Relaxed surfaces of Gd2GeO5 (P21/c)

Miller indices refer to the conventional cell with roughly a = 9.3 Å, b = 7.1 Å, c = 6.8 Å, beta = 104.9°. A slab's termination, or an adsorbate's site, needn't be the most stable one. Unless it was free, the lattice is the bulk crystal's, which may come from another functional.

A (100) slab (16 Gd, 8 Ge and 40 O atoms), relaxed in r2SCAN:
64
Lattice="6.8402 0 0 0 7.0872 0 0 0 31.4405" pbc="T T F"
O 0.776 1.375 7.728
O 4.196 2.168 7.728
O 6.334 4.147 7.714
O 2.914 6.484 7.714
Gd 4.1 4.383 8.042
Gd 0.68 6.247 8.042
Ge 3.949 0.635 8.431
Ge 0.529 2.909 8.431
O 1.897 4.063 8.633
O 5.317 6.568 8.633
O 3.701 0.907 10.205
O 0.281 2.636 10.205
O 4.151 4.368 10.233
O 0.731 6.263 10.233
Gd 1.863 4.409 10.966
Gd 5.283 6.222 10.966
Gd 1.53 0.915 11.44
Gd 4.95 2.629 11.44
O 6.114 0.831 12.203
O 2.694 2.713 12.203
O 6.513 4.518 12.199
O 3.093 6.113 12.199
O 1.551 0.576 13.774
O 4.971 2.967 13.774
Ge 6.267 4.196 13.926
Ge 2.847 6.435 13.926
Gd 6.26 0.965 14.52
Gd 2.84 2.578 14.52
O 3.982 0.425 14.705
O 0.561 3.119 14.705
O 2.447 4.987 14.752
O 5.867 5.644 14.752
O 5.399 1.443 16.69
O 1.979 2.1 16.69
O 3.863 3.969 16.736
O 0.443 6.662 16.736
Gd 1.585 4.509 16.92
Gd 5.005 6.122 16.92
Ge 1.578 0.652 17.515
Ge 4.998 2.892 17.515
O 6.294 4.119 17.667
O 2.874 6.511 17.667
O 1.332 0.975 19.242
O 4.753 2.569 19.242
O 1.731 4.374 19.238
O 5.151 6.257 19.238
Gd 6.316 4.459 20
Gd 2.895 6.172 20
Gd 5.982 0.866 20.474
Gd 2.562 2.678 20.474
O 3.694 0.824 21.208
O 0.274 2.719 21.208
O 4.144 4.451 21.236
O 0.724 6.18 21.236
O 5.948 0.519 22.808
O 2.528 3.025 22.808
Ge 3.896 4.179 23.01
Ge 0.476 6.452 23.01
Gd 3.745 0.84 23.398
Gd 0.325 2.704 23.398
O 1.511 0.603 23.726
O 4.931 2.941 23.726
O 0.229 4.919 23.713
O 3.649 5.712 23.713

A (10-1) slab (16 Gd, 8 Ge and 40 O atoms), relaxed in r2SCAN:
64
Lattice="7.0872 0 0 0 10.0423 0 0 0 27.1354" pbc="T T F"
O 2.77 4.379 7.763
O 5.717 5.294 7.988
O 0.865 0.94 8.38
O 6.893 8.038 8.417
Gd 0.731 5.712 8.528
O 4.318 0.964 8.701
Ge 4.121 5.129 8.662
Gd 2.589 2.388 8.898
Ge 0.664 9.38 9.131
O 3.26 6.574 9.217
Gd 6.122 2.121 9.388
Gd 4.532 8.887 9.394
O 0.727 3.641 9.527
O 4.383 3.809 9.881
O 2.169 8.912 9.853
O 6.457 9.95 10.269
O 0.618 6.051 10.724
O 5.003 7.279 11.117
O 2.555 2.267 11.283
Gd 2.626 7.242 11.52
O 6.235 2.408 11.63
O 3.97 9.637 11.568
Gd 0.872 3.922 11.799
Ge 6.462 6.743 11.833
Ge 2.895 0.805 12.24
Gd 4.415 3.638 12.307
Gd 6.107 0.27 12.5
O 2.703 5.107 12.47
O 0.459 7.928 12.503
O 6.149 5.279 12.8
O 1.421 0.301 12.949
O 4.103 1.513 13.348
O 2.984 7.529 13.788
O 5.666 8.741 14.186
O 0.938 3.763 14.336
O 6.628 1.113 14.633
Gd 0.98 8.772 14.636
O 4.384 3.935 14.666
Gd 2.672 5.404 14.829
Ge 4.192 8.238 14.896
Ge 0.624 2.299 15.303
Gd 6.215 5.12 15.338
O 0.852 6.634 15.506
Gd 4.461 1.8 15.616
O 3.117 9.448 15.568
O 4.532 6.775 15.853
O 2.084 1.763 16.019
O 6.469 2.991 16.412
O 0.631 9.135 16.867
O 4.919 0.131 17.283
O 2.704 5.233 17.255
O 6.36 5.401 17.609
Gd 2.555 0.155 17.742
Gd 0.966 6.921 17.748
O 3.827 2.468 17.919
Ge 6.424 9.704 18.005
Gd 4.498 6.654 18.238
O 2.769 8.078 18.435
Ge 2.966 3.913 18.474
Gd 6.356 3.33 18.608
O 0.194 1.004 18.719
O 6.222 8.103 18.756
O 1.37 3.749 19.148
O 4.317 4.663 19.373

A (20-1) slab (24 Gd, 12 Ge and 60 O atoms), relaxed in r2SCAN:
96
Lattice="7.0872 0 0 0 14.4281 0 0 0 30.6606" pbc="T T F"
O 5.728 11.822 7.845
O 2.868 10.579 8.06
Gd 0.864 12.028 8.313
Ge 4.141 11.76 8.56
O 2.997 13.123 8.632
O 4.941 0.491 9.937
O 0.529 13.475 9.949
O 0.886 7.879 10.027
Gd 2.661 9.338 9.972
O 0.781 10.745 9.993
O 4.464 11.071 10.201
Gd 2.741 0.328 10.261
O 4.382 7.989 10.324
Gd 6.147 9.348 10.508
Ge 6.469 0.284 10.668
O 0.658 1.496 10.69
O 6.922 5.263 11.294
Ge 0.697 6.767 11.399
Gd 4.575 6.394 11.881
Gd 0.844 12.097 11.912
O 2.713 13.387 11.974
O 2.955 1.727 12.113
O 5.724 2.764 12.081
O 2.586 10.348 12.116
Gd 0.764 3.2 12.241
O 2.207 6.688 12.24
O 6.496 7.755 12.209
O 6.195 13.765 12.192
O 6.255 10.617 12.382
Gd 4.446 12.032 12.477
O 3.221 4.302 12.671
Ge 4.177 2.83 12.791
O 4.018 8.054 13.478
Ge 2.923 9.419 13.592
Gd 2.631 0.326 13.981
O 0.819 1.67 14.104
O 5 5.656 14.087
Gd 6.121 9.051 14.062
O 0.931 13.021 14.197
O 0.626 4.382 14.259
O 4.12 10.539 14.302
O 4.399 2.018 14.378
O 1.441 9.231 14.424
O 4.363 13.317 14.437
Gd 2.589 5.822 14.467
Gd 6.161 0.313 14.554
Ge 6.474 5.473 14.951
O 0.432 6.868 15.055
O 6.655 10.747 15.606
Ge 0.614 12.142 15.71
Gd 0.927 2.874 16.107
O 2.725 4.298 16.224
O 5.646 8.385 16.237
Gd 4.498 11.793 16.194
O 2.689 1.17 16.283
O 2.967 7.076 16.358
O 6.462 13.233 16.402
O 6.157 4.595 16.464
O 6.269 1.517 16.558
Gd 0.967 8.564 16.599
O 2.087 11.959 16.574
Gd 4.457 2.862 16.68
Ge 4.164 8.196 17.069
O 3.069 9.562 17.183
Ge 2.911 0.357 17.87
O 3.867 13.313 17.99
Gd 2.642 5.583 18.184
O 0.832 6.997 18.278
O 4.88 10.927 18.42
Gd 6.324 14.416 18.42
O 4.133 1.46 18.548
O 0.893 3.85 18.469
O 4.501 7.267 18.545
O 0.59 9.86 18.451
O 1.364 0.423 18.58
O 4.374 4.228 18.687
Gd 6.243 5.519 18.748
Gd 2.511 11.223 18.779
Ge 6.389 10.848 19.262
O 0.165 12.352 19.367
O 6.43 1.692 19.971
Ge 0.619 2.904 19.994
Gd 0.939 8.268 20.151
O 2.704 9.627 20.337
Gd 4.346 2.859 20.4
O 2.623 6.544 20.459
O 6.201 9.737 20.634
O 2.147 2.697 20.724
O 6.558 4.141 20.712
O 6.306 6.872 20.668
Gd 4.425 8.278 20.689
O 4.091 4.493 22.028
Ge 2.946 5.855 22.101
Gd 6.222 5.588 22.348
O 4.218 7.037 22.601
O 1.359 5.793 22.815
